Relaxed structures: Fm-3m TiN(100) on C2/c Lu2SiO5(20-1)

13 cells of TiN(100) on 2 of Lu2SiO5(20-1), with [01-3] along [010]; the film is strained by +3.1% and −4.7% in the plane and +0.4% along its normal. The learned potential PET-MAD placed the film on the substrate, for up to three pairs of terminations. DFT then relaxed up to 6 Å on each side of the interface, with the rest of the substrate held and the rest of the film rigid, and the same atoms of each slab alone.

The interface (48 Lu, 78 N, 120 O, 24 Si and 78 Ti atoms), relaxed in r2SCAN+rVV10:
348
Lattice="6.5639 0 0 0 17.4338 0 0 0 46.08" pbc="T T F"
O 2.997 0.601 6.707
O 6.279 9.318 6.707
O 0.324 5.476 7.265
O 3.606 14.193 7.265
O 3.691 3.024 7.623
O 0.409 11.741 7.623
Lu 4.837 4.913 7.664
O 4.793 7.113 7.689
Lu 1.555 13.63 7.664
O 1.511 15.83 7.689
Si 2.693 1.709 7.803
Si 5.976 10.426 7.803
Lu 0.307 7.59 7.881
Lu 3.589 16.307 7.881
O 1.18 2.218 8.226
O 2.414 8.329 8.157
O 4.462 10.935 8.226
O 5.696 17.046 8.157
Lu 5.479 1.732 8.714
O 3.083 5.723 8.713
Si 3.546 7.3 8.703
Lu 2.197 10.449 8.714
O 6.365 14.44 8.713
Si 0.264 16.017 8.703
Lu 1.329 4.478 8.828
Lu 4.611 13.195 8.828
O 3.309 0.991 9.191
O 5.765 3.899 9.232
O 0.027 9.708 9.191
O 2.483 12.616 9.232
O 0.718 6.454 9.838
O 4 15.171 9.838
O 4.11 7.797 10.141
O 0.828 16.514 10.141
O 5.949 1.605 10.725
O 2.667 10.321 10.725
Lu 1.679 1.026 10.917
Lu 4.961 9.743 10.917
O 1.408 3.58 11.06
O 4.69 12.297 11.06
Lu 5.776 3.77 11.388
Si 0.562 6.829 11.391
Lu 2.494 12.487 11.388
Si 3.844 15.546 11.391
O 3.778 4.668 11.514
O 0.497 13.385 11.514
O 6.502 8.3 11.645
O 3.22 17.017 11.645
O 3.245 2.142 12.05
Si 2.674 3.656 12.119
O 6.132 5.783 12.132
Lu 4.1 6.755 12.114
O 6.527 10.858 12.05
Si 5.956 12.373 12.119
O 2.85 14.5 12.132
Lu 0.818 15.472 12.114
O 1.917 6.9 12.313
O 5.199 15.617 12.313
Lu 4.964 0.752 12.461
Lu 1.682 9.469 12.461
O 0.643 0.198 12.677
O 3.926 8.915 12.677
O 5.581 2.742 13.282
O 2.299 11.459 13.282
O 2.299 4.096 13.626
O 5.581 12.813 13.626
O 3.926 6.641 14.231
O 0.643 15.357 14.231
Lu 1.682 6.087 14.447
Lu 4.964 14.804 14.447
O 1.917 8.655 14.596
O 5.199 17.372 14.596
Lu 0.818 0.083 14.794
Si 5.956 3.183 14.789
Lu 4.1 8.8 14.794
Si 2.674 11.899 14.789
O 2.813 1.014 14.932
O 6.526 4.699 14.917
O 6.095 9.731 14.932
O 3.244 13.416 14.917
O 0.469 2.159 15.442
O 3.751 10.875 15.442
O 0.038 7.191 15.458
O 3.32 15.908 15.458
Lu 2.464 3.09 15.581
Si 0.608 8.707 15.586
Lu 5.746 11.806 15.581
Si 3.89 17.424 15.586
O 4.647 3.234 15.779
O 1.365 11.951 15.779
Lu 4.882 5.803 15.927
Lu 1.6 14.52 15.927
O 2.638 5.249 16.143
O 5.92 13.966 16.143
O 4.265 7.794 16.749
O 0.983 16.51 16.749
O 4.265 0.431 17.092
O 0.983 9.148 17.092
O 2.638 2.975 17.698
O 5.92 11.692 17.698
Lu 4.882 2.421 17.914
Lu 1.6 11.138 17.914
O 4.647 4.99 18.062
O 1.365 13.707 18.062
Lu 2.464 5.135 18.26
Si 3.89 8.234 18.256
Lu 5.746 13.852 18.26
Si 0.608 16.951 18.256
O 0.038 1.033 18.384
O 0.469 6.066 18.399
O 3.32 9.75 18.384
O 3.751 14.783 18.399
O 6.526 3.526 18.924
O 2.813 7.21 18.909
O 3.244 12.243 18.924
O 6.095 15.927 18.909
Lu 0.818 8.141 19.048
Lu 4.1 16.858 19.048
Si 5.956 5.042 19.052
Si 2.674 13.759 19.052
O 5.199 8.286 19.246
O 1.917 17.003 19.246
Lu 1.682 2.138 19.394
Lu 4.964 10.855 19.394
O 3.926 1.584 19.61
O 0.643 10.301 19.61
O 2.299 4.128 20.215
O 5.581 12.845 20.215
O 5.581 5.482 20.559
O 2.299 14.199 20.559
O 0.643 8.027 21.165
O 3.926 16.743 21.165
Lu 4.964 7.473 21.381
Lu 1.682 16.189 21.381
O 1.917 1.325 21.529
O 5.199 10.041 21.529
Lu 4.096 1.456 21.739
Si 2.722 4.577 21.689
Lu 0.856 10.145 21.731
Si 5.916 13.215 21.746
O 3.279 6.09 21.798
O 2.782 11.215 21.778
O 6.108 2.343 21.908
O 6.534 14.729 21.868
O 3.161 8.681 22.105
O 3.802 3.553 22.324
Si 3.812 10.141 22.416
O 0.475 12.226 22.366
Lu 5.809 4.435 22.459
O 0.098 17.255 22.459
Si 0.642 1.349 22.569
Lu 2.39 13.264 22.564
O 1.412 4.607 22.667
O 4.56 13.162 22.662
Lu 4.937 15.9 22.798
Lu 1.683 7.185 22.86
O 5.991 6.597 23.02
O 2.675 15.437 23.167
O 4.318 0.436 23.729
O 0.917 9.029 23.844
O 3.946 10.46 24.002
O 1.031 1.79 24.071
O 3.568 7.315 24.465
O 5.989 4.374 24.584
O 5.111 14.767 24.585
Lu 1.697 3.807 24.76
O 2.542 13.285 24.807
Lu 4.678 12.436 24.905
O 1.355 6.069 25.017
Lu 5.634 6.511 25.009
O 6.393 11.169 24.972
O 3.484 2.626 25.111
Si 3.975 1.083 25.176
Si 0.234 9.618 25.203
Lu 2.762 15.417 25.338
Si 2.793 6.48 25.638
O 5.621 8.632 25.768
O 2.851 0.146 25.897
Lu 3.493 9.368 25.875
O 3.75 5.205 25.968
Si 5.859 14.956 26.037
O 0.585 15.973 25.985
O 5.314 1.276 26.113
Lu 0.847 0.93 26.165
Lu 1.461 12.076 26.227
Lu 5.186 3.481 26.288
O 1.379 9.871 26.355
O 6.202 13.374 26.372
O 0.887 3.051 26.498
O 3.594 11.409 26.506
O 2.662 7.569 26.768
O 4.487 15.448 26.755
N 0.932 1.183 28.492
N 3.475 2.617 28.503
N 5.897 3.958 28.525
N 1.477 12.038 28.505
Ti 1.41 3.266 28.567
N 1.92 5.302 28.605
N 3.049 9.344 28.635
N 5.56 10.659 28.605
Ti 3.587 11.333 28.611
N 4.506 6.647 28.675
Ti 2.47 7.326 28.735
N 0.458 7.971 28.667
Ti 1.008 9.957 28.687
Ti 5.974 12.76 28.736
N 3.994 13.355 28.7
N 6.513 14.704 28.726
N 2.448 16.007 28.663
N 4.983 17.346 28.743
Ti 2.991 0.541 28.771
Ti 5.453 1.859 28.813
Ti 3.877 4.72 28.79
Ti 6.503 5.986 28.787
Ti 5.056 8.63 28.807
Ti 1.999 14.044 28.847
Ti 4.457 15.379 28.755
Ti 0.437 16.626 28.855
Ti 3.434 2.626 30.742
N 1.433 3.283 30.699
Ti 5.993 3.939 30.738
N 0.973 9.988 30.742
N 3.503 11.329 30.735
Ti 1.488 11.98 30.745
N 2.963 0.605 30.764
Ti 0.952 1.281 30.766
N 5.475 1.939 30.785
N 3.968 4.626 30.769
Ti 1.938 5.281 30.786
N 6.493 5.965 30.755
Ti 4.472 6.643 30.823
N 2.475 7.31 30.784
Ti 0.489 7.985 30.811
N 5.017 8.653 30.775
Ti 2.997 9.342 30.785
Ti 5.517 10.678 30.767
N 6.027 12.667 30.761
Ti 4.003 13.32 30.818
N 1.97 14.003 30.794
Ti 6.484 14.677 30.849
N 4.483 15.347 30.818
Ti 2.483 16.02 30.848
N 0.45 16.691 30.813
Ti 4.984 17.357 30.841
Ti 1.453 3.278 32.839
Ti 2.964 0.607 32.855
N 0.948 1.276 32.908
Ti 5.495 1.956 32.852
N 3.47 2.614 32.902
N 5.997 3.954 32.9
Ti 3.967 4.625 32.853
N 1.958 5.293 32.917
Ti 6.513 5.953 32.867
N 4.49 6.635 32.93
Ti 2.471 7.312 32.868
N 0.452 7.977 32.924
Ti 4.996 8.648 32.865
N 2.981 9.318 32.917
Ti 0.968 9.99 32.85
N 5.509 10.656 32.914
Ti 3.488 11.323 32.871
N 1.468 11.993 32.903
Ti 6.008 12.663 32.859
N 3.988 13.335 32.933
Ti 1.971 14.002 32.882
N 6.513 14.678 32.946
Ti 4.492 15.348 32.896
N 2.468 16.021 32.941
Ti 0.442 16.699 32.882
N 4.986 17.368 32.943
N 2.975 0.601 35.004
Ti 0.954 1.27 35.032
N 5.5 1.942 35.004
Ti 3.478 2.611 35.032
N 1.46 3.283 35.004
Ti 6.003 3.952 35.032
N 3.985 4.624 35.004
Ti 1.963 5.293 35.032
N 6.51 5.965 35.004
Ti 4.488 6.634 35.032
N 2.47 7.306 35.004
Ti 0.449 7.975 35.032
N 4.995 8.647 35.004
Ti 2.973 9.316 35.032
N 0.955 9.988 35.004
Ti 5.498 10.657 35.032
N 3.48 11.329 35.004
Ti 1.458 11.998 35.032
N 6.005 12.67 35.004
Ti 3.983 13.34 35.032
N 1.965 14.011 35.004
Ti 6.508 14.681 35.032
N 4.49 15.352 35.004
Ti 2.468 16.022 35.032
N 0.451 16.693 35.004
Ti 4.993 17.363 35.032
Ti 2.973 0.601 37.118
N 0.955 1.272 37.137
Ti 5.498 1.942 37.118
N 3.48 2.613 37.137
Ti 1.459 3.283 37.118
N 6.005 3.954 37.137
Ti 3.983 4.624 37.118
N 1.965 5.295 37.137
Ti 6.508 5.965 37.118
N 4.49 6.636 37.137
Ti 2.468 7.306 37.118
N 0.45 7.977 37.137
Ti 4.993 8.647 37.118
N 2.975 9.318 37.137
Ti 0.954 9.988 37.118
N 5.5 10.659 37.137
Ti 3.478 11.329 37.118
N 1.46 12 37.137
Ti 6.003 12.67 37.118
N 3.985 13.341 37.137
Ti 1.964 14.011 37.118
N 6.509 14.682 37.137
Ti 4.488 15.352 37.118
N 2.47 16.023 37.137
Ti 0.449 16.694 37.118
N 4.995 17.364 37.137
Ti 0.955 1.272 39.124
Ti 3.479 2.613 39.124
Ti 6.004 3.954 39.124
Ti 1.965 5.295 39.124
Ti 4.489 6.636 39.124
Ti 0.45 7.977 39.124
Ti 2.974 9.318 39.124
Ti 5.499 10.659 39.124
Ti 1.46 12 39.124
Ti 3.984 13.341 39.124
Ti 6.509 14.682 39.124
Ti 2.47 16.023 39.124
Ti 4.994 17.364 39.124
N 2.975 0.599 39.311
N 5.5 1.94 39.311
N 1.46 3.281 39.311
N 3.985 4.622 39.311
N 6.51 5.963 39.311
N 2.47 7.304 39.311
N 4.995 8.645 39.311
N 0.955 9.986 39.311
N 3.48 11.327 39.311
N 6.005 12.668 39.311
N 1.965 14.009 39.311
N 4.49 15.351 39.311
N 0.451 16.692 39.311

The strained slab of Fm-3m TiN(100) alone (78 N and 78 Ti atoms), relaxed in r2SCAN+rVV10:
156
Lattice="6.5639 0 0 0 17.4338 0 0 0 24" pbc="T T F"
N 0.946 1.284 6.656
N 3.471 2.625 6.656
N 5.996 3.966 6.656
N 1.956 5.308 6.656
N 4.481 6.649 6.656
N 0.442 7.989 6.656
N 2.966 9.331 6.656
N 5.491 10.672 6.656
N 1.452 12.013 6.656
N 3.976 13.354 6.656
N 6.501 14.695 6.656
N 2.461 16.036 6.656
N 4.986 17.377 6.656
Ti 2.966 0.614 6.833
Ti 5.491 1.955 6.833
Ti 1.451 3.296 6.833
Ti 3.976 4.637 6.833
Ti 6.501 5.978 6.833
Ti 2.461 7.319 6.833
Ti 4.986 8.66 6.833
Ti 0.947 10.001 6.833
Ti 3.471 11.342 6.833
Ti 5.996 12.683 6.833
Ti 1.957 14.024 6.833
Ti 4.481 15.366 6.833
Ti 0.442 16.706 6.833
N 2.966 0.614 8.809
N 5.491 1.955 8.809
N 1.452 3.296 8.809
N 3.976 4.637 8.809
N 6.501 5.978 8.809
N 2.461 7.319 8.809
N 4.986 8.66 8.809
N 0.947 10.001 8.809
N 3.471 11.342 8.809
N 5.996 12.683 8.809
N 1.957 14.024 8.809
N 4.481 15.365 8.809
N 0.442 16.706 8.809
Ti 0.947 1.284 8.853
Ti 3.471 2.626 8.853
Ti 5.996 3.967 8.853
Ti 1.957 5.308 8.853
Ti 4.481 6.649 8.852
Ti 0.442 7.99 8.853
Ti 2.966 9.331 8.852
Ti 5.491 10.672 8.853
Ti 1.452 12.013 8.853
Ti 3.976 13.354 8.853
Ti 6.501 14.695 8.853
Ti 2.462 16.036 8.853
Ti 4.986 17.377 8.853
Ti 2.967 0.614 10.903
Ti 5.491 1.955 10.903
Ti 1.452 3.296 10.903
Ti 3.977 4.637 10.903
Ti 6.501 5.978 10.903
Ti 2.462 7.319 10.903
Ti 4.986 8.661 10.903
Ti 0.947 10.002 10.903
Ti 3.472 11.343 10.903
Ti 5.996 12.684 10.903
Ti 1.957 14.025 10.903
Ti 4.482 15.366 10.903
Ti 0.442 16.707 10.903
N 0.947 1.284 10.97
N 3.472 2.626 10.97
N 5.996 3.967 10.97
N 1.957 5.308 10.97
N 4.482 6.649 10.97
N 0.442 7.99 10.97
N 2.967 9.331 10.97
N 5.491 10.672 10.97
N 1.452 12.013 10.97
N 3.977 13.354 10.97
N 6.501 14.695 10.97
N 2.462 16.036 10.97
N 4.986 17.377 10.97
N 2.968 0.615 13.046
N 5.493 1.956 13.046
N 1.453 3.297 13.046
N 3.978 4.638 13.046
N 6.503 5.979 13.046
N 2.463 7.321 13.046
N 4.988 8.662 13.046
N 0.948 10.003 13.046
N 3.473 11.344 13.046
N 5.998 12.685 13.046
N 1.958 14.026 13.046
N 4.483 15.367 13.046
N 0.444 16.708 13.046
Ti 0.947 1.285 13.075
Ti 3.471 2.626 13.075
Ti 5.996 3.967 13.075
Ti 1.956 5.308 13.075
Ti 4.481 6.649 13.075
Ti 0.442 7.99 13.075
Ti 2.966 9.331 13.075
Ti 5.491 10.672 13.075
Ti 1.451 12.013 13.075
Ti 3.976 13.354 13.075
Ti 6.501 14.695 13.075
Ti 2.461 16.036 13.075
Ti 4.986 17.377 13.075
Ti 2.966 0.616 15.161
N 0.948 1.287 15.18
Ti 5.491 1.957 15.161
N 3.473 2.628 15.18
Ti 1.452 3.298 15.161
N 5.998 3.969 15.18
Ti 3.976 4.639 15.161
N 1.958 5.31 15.18
Ti 6.501 5.98 15.161
N 4.483 6.651 15.18
Ti 2.461 7.321 15.161
N 0.443 7.992 15.18
Ti 4.986 8.662 15.161
N 2.968 9.333 15.18
Ti 0.947 10.003 15.161
N 5.493 10.674 15.18
Ti 3.471 11.344 15.161
N 1.453 12.015 15.18
Ti 5.996 12.685 15.161
N 3.978 13.356 15.18
Ti 1.957 14.026 15.161
N 6.502 14.697 15.18
Ti 4.481 15.367 15.161
N 2.463 16.038 15.18
Ti 0.442 16.708 15.161
N 4.988 17.379 15.18
Ti 0.948 1.286 17.167
Ti 3.472 2.627 17.167
Ti 5.997 3.968 17.167
Ti 1.958 5.309 17.167
Ti 4.482 6.651 17.167
Ti 0.443 7.992 17.167
Ti 2.967 9.333 17.167
Ti 5.492 10.674 17.167
Ti 1.453 12.015 17.167
Ti 3.977 13.356 17.167
Ti 6.502 14.697 17.167
Ti 2.462 16.038 17.167
Ti 4.987 17.379 17.167
N 2.968 0.614 17.354
N 5.493 1.955 17.354
N 1.453 3.296 17.354
N 3.978 4.637 17.354
N 6.503 5.978 17.354
N 2.463 7.319 17.354
N 4.988 8.66 17.354
N 0.948 10.001 17.354
N 3.473 11.342 17.354
N 5.998 12.683 17.354
N 1.958 14.024 17.354
N 4.483 15.365 17.354
N 0.444 16.706 17.354
